Relaxed structures: amorphous C38Si24B20N18 at 3.048 g/cm³

A learned potential made each cell by melting and quenching, and DFT then relaxed it at 0 K.

A cell of the glass, at a fixed density (20 B, 38 C, 18 N and 24 Si atoms), relaxed in r2SCAN+rVV10:
100
Lattice="9.5501 0 0 0 9.5501 0 0 0 9.5501" pbc="T T T"
B 0.134 4.439 0.041
C 8.2 3.574 0.109
B 9.185 2.406 0.161
Si 7.912 6.295 0.403
N 4.147 9.195 0.396
B 6.11 5.409 0.858
C 1.341 6.7 0.89
C 6.881 0.723 1
Si 1.741 1.044 0.988
C 0.157 5.64 0.955
B 6.954 3.421 1.108
C 4.797 6.428 1.25
N 8.113 7.843 1.228
Si 0.276 8.206 1.398
C 6.377 1.953 1.477
C 0.354 2.177 1.486
C 2.808 4.129 1.725
Si 2.951 6.035 1.709
Si 4.363 0.282 1.961
C 6.705 4.56 2.173
Si 7.041 8.851 2.214
N 2.741 0.634 2.348
C 5.21 1.901 2.392
Si 1.288 3.373 2.57
Si 4.172 3.505 2.776
Si 9.407 5.703 2.819
B 9.129 1.938 2.916
B 4.689 7.034 2.916
N 5.168 8.579 2.927
C 0.466 8.871 3.065
C 5.552 4.588 3.222
C 7.743 5.11 3.318
C 3.093 6.898 3.334
B 6.874 3.731 3.467
C 9.451 0.604 3.666
C 7.792 2.504 3.676
C 5.666 6.034 3.658
B 9.492 7.447 3.744
Si 2.56 1.36 3.907
C 0.983 4.608 3.892
C 6.989 6.267 3.873
Si 2.037 8.33 3.86
C 0.838 1.875 3.987
B 5.053 2.01 4.033
C 7.4 8.869 4.097
C 3.703 2.699 4.383
B 7.911 7.409 4.437
C 7.382 1.517 4.558
Si 2.157 5.911 4.563
Si 5.657 9.03 4.643
C 8.326 0.383 4.703
B 8.084 3.907 4.754
N 1.028 7.254 4.901
C 2.661 0.013 5.021
C 5.988 1.389 5.066
C 0.119 4.045 5.076
B 0.89 2.713 5.283
B 3.385 3.035 5.921
N 4.729 8.233 5.886
C 7.239 4.216 6.1
N 2.9 5.689 6.108
N 8.095 7.257 6.054
B 3.654 9.201 6.092
N 0.271 4.934 6.213
B 8.643 0.27 6.27
B 1.995 0.729 6.384
C 1.929 2.423 6.431
B 5.747 4.663 6.388
Si 0.305 7.758 6.368
Si 8.363 5.516 6.734
Si 4.101 6.785 6.718
C 0.506 0 6.838
Si 5.817 2.126 6.81
C 4.613 3.57 6.803
N 5.6 6.021 6.845
C 7.368 3.117 7.248
Si 1.576 5.338 7.223
N 3.144 0.223 7.268
N 7.643 0.62 7.28
Si 6.821 7.136 7.383
B 8.342 1.934 7.519
N 0.999 6.908 7.627
B 1.259 2.781 7.79
N 5.396 1.292 8.243
N 7.994 6.214 8.233
C 0.535 0.391 8.258
C 0.095 1.788 8.35
N 3.524 7.172 8.315
B 4.645 3.905 8.386
C 7.183 3.729 8.607
C 1.367 4.136 8.601
N 6.174 8.171 8.55
Si 6.683 0.268 8.734
Si 3.849 0.802 8.685
Si 1.891 7.557 8.887
C 5.98 4.239 9.142
C 1.109 9.224 9.359
N 2.801 1.904 9.454
Si 2.961 3.635 9.476
Si 4.74 7.658 9.456

A cell of the glass, at a fixed density (20 B, 38 C, 18 N and 24 Si atoms), relaxed in r2SCAN+rVV10:
100
Lattice="9.5501 0 0 0 9.5501 0 0 0 9.5501" pbc="T T T"
C 5.214 8.793 0.006
C 7.911 8.314 0.102
C 8.9 3.491 0.206
B 3.86 6.573 0.219
Si 1.001 9.072 0.343
N 2.069 2.689 0.438
B 9.316 4.99 0.439
C 7.521 6.822 0.422
N 1.249 5.426 0.498
C 5.639 5.147 0.732
C 4.032 5.144 0.772
C 4.943 7.486 0.756
Si 5.294 0.923 0.852
N 0.134 0.841 1.04
C 6.136 6.613 0.952
Si 0.533 2.523 1.147
Si 7.268 3.094 1.098
N 6.945 1.378 1.179
C 8.562 6.118 1.241
Si 8.139 0.193 1.502
N 1.617 8.16 1.698
Si 1.308 6.449 1.992
N 4.227 0.856 2.161
B 6.191 4.903 2.248
C 5.528 7.122 2.187
C 9.103 6.225 2.526
B 3.369 1.941 2.567
Si 3.806 4.961 2.57
N 0.36 3.39 2.666
C 7.331 3.985 2.724
N 5.891 8.341 2.757
N 3.848 3.257 2.972
B 8.887 4.466 2.986
N 2.125 1.401 3.057
N 2.356 5.726 3.088
C 5.284 5.925 3.132
Si 1.921 9.19 3.113
N 8.256 0.049 3.273
Si 4.689 9.381 3.383
Si 1.188 2.569 3.931
B 8.869 6.688 3.983
N 3.302 8.602 3.978
Si 6.929 8.699 4.013
B 8.272 1.203 4.226
Si 6.907 3.423 4.479
B 5.785 5.703 4.618
C 5.805 0.499 4.72
C 6.915 1.592 4.812
Si 3.87 3.246 4.757
B 9.166 5.011 4.838
Si 2.002 5.473 4.753
Si 0.368 9.264 4.757
C 0.05 1.551 4.948
C 7.736 7.394 4.884
C 5.366 4.278 5.021
C 2.085 3.698 5.127
C 0.39 6.306 5.132
C 6.987 6.282 5.586
Si 3.134 8.016 5.579
C 8.312 3.992 5.661
N 3.158 6.324 5.712
C 8.622 8.295 5.727
B 4.679 0.575 5.855
N 1.545 8.59 6.112
C 4.05 1.949 6.171
B 0.38 7.468 6.304
Si 9.457 2.734 6.402
B 8.054 5.362 6.365
B 5.487 4.061 6.5
C 5.918 6.591 6.581
Si 6.816 1.422 6.67
B 1.824 3.333 6.735
C 4.302 8.864 6.662
B 5.675 8.079 6.8
C 8.171 9.09 6.798
C 5.334 2.557 6.925
C 2.699 1.949 6.985
Si 1.536 0.483 7.16
Si 3.656 5.682 7.257
C 6.803 9.119 7.264
C 5.464 5.317 7.395
B 9.132 0.417 7.639
N 8.318 1.86 7.623
C 2.268 4.56 7.741
C 8.471 6.043 7.753
C 0.007 7.105 7.853
B 5.469 2.633 8.412
Si 1.486 6.144 8.383
Si 3.758 8.675 8.386
C 3.1 7.005 8.519
B 8.072 2.928 8.602
C 7.538 5.936 8.734
N 2.3 0.099 8.848
Si 2.958 1.77 8.832
B 6.291 4.935 8.808
C 9.235 8.362 8.786
B 6.606 8.806 8.814
N 6.694 3.353 8.871
C 4.563 2.113 9.385
Si 2.633 4.245 9.548

A cell of the glass, at a fixed density (20 B, 38 C, 18 N and 24 Si atoms), relaxed in r2SCAN+rVV10:
100
Lattice="9.5501 0 0 0 9.5501 0 0 0 9.5501" pbc="T T T"
C 1.942 0.665 0
C 3.353 1.372 0.096
B 9.291 3.792 0.152
Si 6.222 5.989 0.152
C 1.12 3.136 0.384
C 0.179 5.257 0.422
Si 7.431 1.656 0.549
Si 3.301 6.577 0.541
N 7.494 7.174 0.59
Si 1.517 8.476 0.718
B 1.03 1.694 0.786
B 1.544 4.498 0.901
C 8.545 0.25 1.052
Si 4.601 3.917 1.096
N 5.572 9.09 1.276
C 2.951 4.964 1.396
N 3.178 8.065 1.387
N 6.005 4.873 1.524
Si 8.905 6.377 1.534
B 3.508 1.817 1.6
Si 7.18 8.62 1.699
C 0.044 1.112 1.872
N 4.819 2.395 1.99
N 0.566 7.541 1.954
N 7.272 2.424 2.301
Si 4.452 8.491 2.502
C 2.476 1.534 2.741
C 1.255 0.832 2.79
B 5.914 1.882 2.819
Si 7.014 4.277 2.799
N 8.284 5.448 2.884
B 8.617 1.869 2.985
Si 2.754 5.163 3.221
C 6.854 7.904 3.331
C 5.613 7.301 3.402
B 0.426 3.002 3.478
Si 1.316 7.697 3.514
C 1.148 4.265 3.735
N 2.764 6.821 3.761
C 1.089 9.499 3.937
B 4.283 0.384 4.068
C 3.178 1.633 4.051
N 3.979 4.345 4.054
C 5.789 1.01 4.207
C 8.315 0.849 4.332
Si 9.292 5.443 4.321
C 9.284 9.401 4.382
N 6.714 3.836 4.461
B 3.65 3.02 4.617
C 7.358 8.177 4.706
B 9.036 2.189 4.809
B 5.448 6.651 4.826
C 0.278 7.092 4.836
C 6.973 0.203 4.897
C 8.831 8.219 4.969
B 1.271 3.424 5.124
B 4.72 5.173 5.074
Si 3.711 7.335 5.138
Si 5.896 2.601 5.324
B 7.977 3.434 5.316
N 3.7 9.101 5.336
Si 2.121 0.715 5.361
C 0.83 2.067 5.789
C 6.697 7.267 5.788
C 8.736 4.665 5.889
C 4.175 3.083 6.102
B 0.7 4.436 6.31
B 0.216 7.811 6.286
C 6.633 0.036 6.451
C 4.278 4.609 6.483
N 2.983 6.805 6.579
Si 4.555 0.263 6.672
Si 7.699 5.924 6.733
C 7.102 2.559 6.843
B 2.978 5.388 6.819
C 6.692 8.235 6.92
N 1.318 8.931 6.857
C 3.898 1.949 7.007
C 0.462 2.146 7.277
B 6.688 1.175 7.46
C 1.665 4.822 7.462
C 9.056 6.969 7.463
Si 2.665 8.047 7.648
B 8.542 2.509 7.689
B 4.91 5.015 8.011
N 4.114 8.898 8.046
Si 0.715 0.479 8.138
C 6.59 5.299 8.054
Si 1.807 3.139 8.227
Si 6.527 3.542 8.31
C 3.639 2.441 8.436
Si 0.727 6.054 8.434
Si 7.993 7.999 8.49
C 4.709 3.537 8.846
N 6.304 0.98 8.876
N 1.956 7.21 9.027
C 8.123 2.993 9.131
N 4.638 6.279 9.112
C 9.094 9.191 9.293
Si 4.826 0.171 9.421

A cell of the glass, at a fixed density (20 B, 38 C, 18 N and 24 Si atoms), relaxed in r2SCAN+rVV10:
100
Lattice="9.5501 0 0 0 9.5501 0 0 0 9.5501" pbc="T T T"
Si 0.608 8.794 0.16
N 8.916 0.475 0.341
B 9.402 6.193 0.357
N 5.07 3.658 0.688
Si 0.771 3.553 0.776
B 7.831 6.257 0.85
Si 5.398 5.344 0.949
C 2.403 5.825 0.875
B 7.826 4.13 0.956
C 1.015 5.42 1.141
C 7.224 8.056 1.171
B 5.183 9.462 1.206
C 2.295 2.639 1.312
C 7.063 5.199 1.735
Si 4.058 2.865 1.757
C 8.753 3.121 1.774
N 0.775 8.224 1.755
Si 8.599 1.228 1.856
C 4.798 1.172 1.994
C 3.031 6.181 2.061
Si 8.767 7.611 2.069
C 6.197 8.497 2.051
C 4.485 6.306 2.305
C 0.888 5.526 2.673
B 5.07 7.694 2.773
B 1.419 9.045 2.797
N 0.501 0.897 2.864
Si 1.786 2.032 2.925
Si 3.519 0.037 2.951
C 2.135 6.001 3.117
C 7.293 1.03 3.191
B 5.815 1.446 3.219
N 4.001 3.804 3.254
B 8.466 3.28 3.411
Si 7.351 5.575 3.491
B 0.425 4.312 3.578
B 6.514 9.036 3.563
C 8.271 7.18 3.725
N 2.911 1.284 3.944
Si 4.572 5.309 3.888
B 9.453 6.142 4.026
C 4.842 8.687 3.956
C 8.056 1.983 4.155
C 1.185 3.14 4.179
B 0.104 1.548 4.252
C 8.664 4.572 4.382
N 5.385 2.122 4.45
Si 3.785 2.608 4.465
N 6.098 5.557 4.631
C 2.301 6.213 4.56
C 7.446 8.134 4.656
Si 1.325 8.618 4.801
C 0.973 6.665 5.095
C 3.45 5.913 5.242
C 0.328 0.509 5.44
B 1.801 3.612 5.513
C 7.71 1.884 5.661
Si 6.555 6.848 5.712
Si 4.473 8.826 5.717
B 9.099 4.03 5.817
Si 8.151 9.508 5.758
N 3.131 3.189 5.929
Si 5.979 1.985 5.991
C 2.672 8.819 6.067
C 0.951 6.036 6.406
C 8.56 2.827 6.512
C 0.893 4.604 6.505
N 5.234 7.503 6.541
N 5.177 0.599 6.591
C 0.672 0.959 6.803
N 7.533 6.094 6.98
Si 4.076 6.375 7.123
C 2.008 8.107 7.052
N 5.681 3.444 7.206
Si 7.358 4.403 7.418
N 7.915 9.021 7.391
B 1.701 0.125 7.461
Si 3.878 3.395 7.462
C 9.377 2.029 7.561
B 1.156 7.023 7.621
B 1.457 4.031 7.83
C 2.793 7.261 8.111
Si 8.033 7.427 8.064
N 2.826 4.542 8.189
Si 5.017 0.648 8.296
Si 8.113 0.851 8.448
N 3.874 1.981 8.464
C 0.852 2.794 8.514
N 6.503 1.373 8.844
C 0.132 7.235 8.772
C 4.774 6.025 8.905
C 2.075 0.023 9.016
Si 6.035 2.984 9.028
B 3.145 5.765 9.049
B 3.185 8.507 9.008
N 7.46 3.93 9.054
B 5.427 7.425 9.124
Si 2.312 1.77 9.25
C 4.658 8.772 9.383
C 6.929 7.412 9.487

A cell of the glass, at a fixed density (20 B, 38 C, 18 N and 24 Si atoms), relaxed in r2SCAN+rVV10:
100
Lattice="9.5501 0 0 0 9.5501 0 0 0 9.5501" pbc="T T T"
Si 1.113 6.26 0.151
B 3.658 6.551 0.312
Si 3.103 8.997 0.448
C 5.221 6.485 0.513
N 7.054 8.733 0.465
B 2.521 1.932 0.726
B 4.019 4.085 0.679
C 2.488 7.253 1.016
Si 8.478 8.067 1.124
Si 0.901 3.646 1.33
C 4.426 5.437 1.273
Si 0.551 0.665 1.406
C 2.782 3.287 1.351
Si 8.02 5.255 1.432
Si 6.049 7.766 1.478
C 2.333 0.69 1.571
Si 7.531 2.243 1.687
C 0.329 5.317 1.721
N 7.117 3.865 2.027
N 9.37 2.23 2.088
C 7.516 6.878 2.159
N 4.941 8.807 2.314
N 9.417 8.955 2.264
C 2.054 7.219 2.359
N 6.853 1.037 2.592
B 0.797 6.444 2.717
B 2.569 3.491 2.848
C 4.394 5.428 2.834
Si 4.891 0.889 3.085
B 4.189 7.93 3.131
B 2.663 0.876 3.158
Si 5.946 4.29 3.229
C 2.67 8.027 3.32
C 3.108 4.784 3.448
B 8.067 7.153 3.603
C 5.12 2.74 3.701
C 4.861 6.671 3.667
B 0.397 8.657 3.681
C 2.037 2.281 3.824
Si 0.12 2.22 3.899
C 9.547 7.05 3.922
Si 7.253 0.235 4.049
C 1.934 8.996 4.06
B 6.328 6.746 4.187
C 7.056 5.292 4.388
N 9.007 0.637 4.48
B 8.572 4.788 4.636
C 7.193 8.005 4.642
Si 3.702 3.534 4.661
C 5.672 0.741 4.85
C 5.507 2.16 4.936
N 8.71 3.312 4.871
Si 2.056 5.453 4.942
C 0.181 5.932 4.984
Si 3.911 6.781 5.319
B 2.176 2.38 5.44
B 2.508 9.332 5.452
Si 0.07 0.611 6.112
Si 6.578 5.182 6.129
C 1.862 1.019 6.225
B 8.103 2.899 6.213
C 3.666 8.443 6.156
B 2.599 3.963 6.279
C 4.255 4.121 6.283
Si 5.124 0.062 6.426
B 5.354 2.853 6.363
C 4.831 5.573 6.429
B 9.208 5.865 6.48
Si 7.641 8.07 6.472
N 8.718 1.817 6.945
C 6.812 3.535 6.852
N 9.226 8.678 6.866
N 7.762 6.359 6.96
N 4.964 1.62 7.194
C 0.265 4.903 7.448
N 6.47 8.995 7.353
C 1.692 4.365 7.536
B 3.09 7.941 7.551
B 2.168 0.864 7.731
C 4.706 6.06 7.787
C 2.113 5.666 8.279
B 7.206 6.012 8.339
C 3.381 6.469 8.251
C 2.246 8.964 8.329
C 1.575 3.227 8.443
Si 0.444 8.641 8.415
Si 8.81 1.861 8.639
C 9.142 4.462 8.586
Si 4.224 1.916 8.651
C 2.391 2.062 8.708
Si 6.536 3.591 8.709
C 5.731 6.249 8.671
Si 6.274 0.179 8.937
C 0.294 3.304 9.138
C 7.864 4.909 9.15
N 9.476 0.484 9.345
N 4.89 3.383 9.291
N 4.615 0.374 9.41
N 7.218 1.982 9.404
N 9.388 7.38 9.371

A cell of the glass, at a fixed density (20 B, 38 C, 18 N and 24 Si atoms), relaxed in r2SCAN+rVV10:
100
Lattice="9.5501 0 0 0 9.5501 0 0 0 9.5501" pbc="T T T"
B 5.754 1.565 0.001
N 6.843 4.975 0.72
N 0.126 9.174 0.67
Si 0.812 1.152 0.78
B 1.34 4.439 0.839
C 9.341 6.808 0.816
C 2.601 1.002 0.909
C 0.599 5.752 1.282
N 2.98 7.755 1.261
C 5.528 1.757 1.476
N 4.023 5.388 1.483
B 2.92 2.299 1.617
B 9.497 8.136 1.619
Si 5.889 5.793 1.741
C 6.58 8.611 1.712
C 1.697 3.22 1.958
Si 2.818 9.241 2.13
B 5.691 0.296 2.169
N 0.541 2.117 2.219
Si 8.781 3.297 2.176
B 6.869 1.629 2.276
C 4.356 2.414 2.262
C 7.394 0.213 2.419
Si 2.945 6.556 2.516
C 6.375 7.369 2.468
Si 4.152 4.163 2.737
B 0.289 5.778 2.784
C 9.545 8.316 3.13
C 7.353 2.784 3.242
N 0.11 4.417 3.335
N 5.599 4.905 3.293
C 1.328 9.282 3.251
C 4.88 0.374 3.467
B 1.673 3.772 3.471
C 4.144 1.556 3.557
B 0.819 1.29 3.67
B 6.664 4.03 3.711
N 2.836 4.874 3.699
B 8.233 9.23 3.703
C 0.042 6.939 3.754
C 6.578 7.227 3.808
C 3.069 7.698 4.065
C 2.028 8.602 4.31
C 1.795 2.455 4.45
B 5.999 5.946 4.473
C 9.085 0.8 4.578
C 7.027 8.392 4.596
B 3.332 2.254 4.746
B 5.54 9.179 4.723
Si 7.887 2.064 4.9
Si 8.869 4.712 4.868
N 7.129 4.862 4.861
C 9.347 6.432 5.011
B 4.204 7.669 5.138
Si 3.41 5.057 5.461
C 4.817 6.27 5.545
C 6.186 1.88 5.739
C 1.637 8.961 5.673
C 3.999 3.265 5.796
N 8.866 3.29 5.76
B 0.243 0.278 5.894
B 4.227 9.307 5.942
C 5.547 0.615 5.968
Si 0.941 2.714 6.056
C 5.607 3.147 6.063
B 6.555 4.376 6.163
C 2.785 0.13 6.297
Si 7.751 8.275 6.305
C 9.106 6.982 6.364
N 2.11 5.682 6.455
Si 1.406 7.295 6.646
C 8.837 9.54 7.166
B 4.567 3.01 7.264
Si 5.433 6.459 7.273
C 2.35 0.836 7.424
C 6.775 5.248 7.39
B 1.019 1.461 7.539
Si 1.464 4.47 7.573
N 6.416 7.884 7.552
Si 8.394 5.975 7.749
Si 5.579 9.418 7.696
Si 8.111 1.375 8.244
N 9.446 4.748 8.191
N 1.678 7.757 8.294
N 4.194 6.428 8.519
C 4.681 2.201 8.597
N 7.487 2.937 8.623
C 4.739 3.712 8.649
Si 0.14 8.508 8.616
C 0.269 1.949 8.837
Si 6.431 4.217 8.835
N 4.273 9.071 8.772
C 6.737 0.512 8.935
Si 3.398 1.011 8.856
Si 3.249 7.762 9.07
N 2.156 4.464 9.168
C 8.509 7.127 9.193
Si 8.959 3.498 9.268
Si 3.74 4.973 9.307
Si 7.075 8.372 9.492
